Relaxed crystal structures

SrLa2Rh4As4 (Pmmm), relaxed in r2SCAN:
{"group": "Pmmm", "cell": {"a": 4.197, "b": 4.226, "c": 12.718}, "sites": [["Sr", "1a", 0, 0, 0], ["La", "2r", 0, 0.5, 0.2977], ["Rh", "1c", 0, 0, 0.5], ["Rh", "1h", 0.5, 0.5, 0.5], ["Rh", "2s", 0.5, 0, 0.1961], ["As", "2s", 0.5, 0, 0.3851], ["As", "2t", 0.5, 0.5, 0.1055]]}

SrRhAsF (P4/nmm), relaxed in r2SCAN:
{"group": "P4/nmm", "origin": 2, "cell": {"a": 4.14, "c": 8.591}, "sites": [["Sr", "2c", 0.25, 0.25, 0.16], ["Rh", "2b", 0.75, 0.25, 0.5], ["As", "2c", 0.25, 0.25, 0.6518], ["F", "2a", 0.75, 0.25, 0]]}

KRh2GeAs (Cmcm), relaxed in r2SCAN:
{"group": "Cmcm", "cell": {"a": 5.712, "b": 13.341, "c": 5.716}, "sites": [["K", "4c", 0, 0.7502, 0.25], ["Rh", "8e", 0.2488, 0, 0], ["As", "4c", 0, 0.0987, 0.25], ["Ge", "4c", 0, 0.399, 0.25]]}

BaRh2SiAs (Cmcm), relaxed in r2SCAN:
{"group": "Cmcm", "cell": {"a": 5.756, "b": 12.811, "c": 5.744}, "sites": [["Ba", "4c", 0, 0.7487, 0.25], ["Rh", "8e", 0.2491, 0, 0], ["As", "4c", 0, 0.1061, 0.25], ["Si", "4c", 0, 0.4084, 0.25]]}

BaSrRh4As4 (Cmmm), relaxed in r2SCAN:
{"group": "Cmmm", "cell": {"a": 5.727, "b": 12.634, "c": 5.733}, "sites": [["Sr", "2a", 0, 0, 0], ["Ba", "2c", 0.5, 0, 0.5], ["Rh", "8m", 0.25, 0.25, 0.2482], ["As", "4i", 0, 0.3598, 0], ["As", "4j", 0, 0.1429, 0.5]]}

KSrRh4As4 (Cmmm), relaxed in r2SCAN:
{"group": "Cmmm", "cell": {"a": 5.676, "b": 12.7, "c": 5.677}, "sites": [["Sr", "2a", 0, 0, 0], ["K", "2c", 0.5, 0, 0.5], ["Rh", "8m", 0.25, 0.25, 0.2483], ["As", "4i", 0, 0.3602, 0], ["As", "4j", 0, 0.1426, 0.5]]}

Cs2Rh4SiAs3 (Amm2), relaxed in r2SCAN:
{"group": "Amm2", "cell": {"a": 5.688, "b": 5.686, "c": 14.921}, "sites": [["Cs", "2a", 0, 0, 0], ["Cs", "2b", 0.5, 0, 0.5007], ["Rh", "8f", 0.2485, 0.2484, 0.2504], ["Si", "2a", 0, 0, 0.3334], ["As", "2b", 0.5, 0, 0.8383], ["As", "2b", 0.5, 0, 0.1595], ["As", "2a", 0, 0, 0.6596]]}

Rb2Rh4SiAs3 (Amm2), relaxed in r2SCAN:
{"group": "Amm2", "cell": {"a": 5.674, "b": 5.673, "c": 14.118}, "sites": [["Rb", "2a", 0, 0, 0], ["Rb", "2b", 0.5, 0, 0.5007], ["Rh", "8f", 0.2485, 0.2485, 0.2506], ["Si", "2a", 0, 0, 0.3386], ["As", "2b", 0.5, 0, 0.844], ["As", "2b", 0.5, 0, 0.154], ["As", "2a", 0, 0, 0.6539]]}

Rh4As3Se5 (R3), relaxed in r2SCAN:
{"group": "R3", "cell": {"a": 8.478, "c": 10.371}, "sites": [["Rh", "3a", 0, 0, 0], ["Rh", "9b", 0.0032, 0.4957, 0.9942], ["As", "9b", 0.0901, 0.4144, 0.7888], ["Se", "3a", 0, 0, 0.3764], ["Se", "3a", 0, 0, 0.6185], ["Se", "9b", 0.0111, 0.7551, 0.8681]]}

Rb2Rh4SiAs3 (P4mm), relaxed in r2SCAN:
{"group": "P4mm", "cell": {"a": 4.014, "c": 14.104}, "sites": [["Rb", "1a", 0, 0, 0], ["Rb", "1b", 0.5, 0.5, 0.4907], ["Rh", "2c", 0.5, 0, 0.2459], ["Rh", "2c", 0.5, 0, 0.7448], ["Si", "1a", 0, 0, 0.3315], ["As", "1b", 0.5, 0.5, 0.1499], ["As", "1a", 0, 0, 0.6482], ["As", "1b", 0.5, 0.5, 0.8415]]}

Rb2Rh4SiAs3 (P-4m2), relaxed in r2SCAN:
{"group": "P-4m2", "cell": {"a": 4.087, "c": 13.522}, "sites": [["Rb", "2g", 0, 0.5, 0.748], ["Rh", "1a", 0, 0, 0], ["Rh", "1b", 0.5, 0.5, 0], ["Rh", "2g", 0, 0.5, 0.4111], ["As", "2g", 0, 0.5, 0.0985], ["As", "1c", 0.5, 0.5, 0.5], ["Si", "1d", 0, 0, 0.5]]}

Na2Rh4SiAs3 (P-4m2), no spin, relaxed in r2SCAN:
{"group": "P-4m2", "cell": {"a": 4.048, "c": 10.427}, "sites": [["Na", "2g", 0, 0.5, 0.7503], ["Rh", "1a", 0, 0, 0], ["Rh", "1b", 0.5, 0.5, 0], ["Rh", "2g", 0, 0.5, 0.3737], ["As", "2g", 0, 0.5, 0.1332], ["As", "1c", 0.5, 0.5, 0.5], ["Si", "1d", 0, 0, 0.5]]}
